Relaxed crystal structures

Th2Hg3Sn3 (Pmmm), relaxed in r2SCAN:
{"group": "Pmmm", "cell": {"a": 4.71, "b": 4.801, "c": 9.208}, "sites": [["Th", "2q", 0, 0, 0.2544], ["Hg", "1e", 0, 0.5, 0], ["Hg", "2t", 0.5, 0.5, 0.2417], ["Sn", "1b", 0.5, 0, 0], ["Sn", "1d", 0.5, 0, 0.5], ["Sn", "1g", 0, 0.5, 0.5]]}

ThAgSn2 (I4/mmm), relaxed in r2SCAN:
{"group": "I4/mmm", "cell": {"a": 4.504, "c": 20.081}, "sites": [["Th", "4e", 0, 0, 0.1189], ["Ag", "4d", 0, 0.5, 0.25], ["Sn", "4c", 0, 0.5, 0], ["Sn", "4e", 0, 0, 0.3386]]}

ThAgSn2 (P4/mmm), relaxed in r2SCAN:
{"group": "P4/mmm", "cell": {"a": 4.736, "c": 4.506}, "sites": [["Th", "1a", 0, 0, 0], ["Ag", "1c", 0.5, 0.5, 0], ["Sn", "2e", 0, 0.5, 0.5]]}

Th2Hg3Sn3 (Pmmm), relaxed in r2SCAN:
{"group": "Pmmm", "cell": {"a": 4.616, "b": 4.804, "c": 9.405}, "sites": [["Th", "1a", 0, 0, 0], ["Th", "1c", 0, 0, 0.5], ["Hg", "1f", 0.5, 0.5, 0], ["Hg", "2r", 0, 0.5, 0.2407], ["Sn", "1h", 0.5, 0.5, 0.5], ["Sn", "2s", 0.5, 0, 0.2483]]}
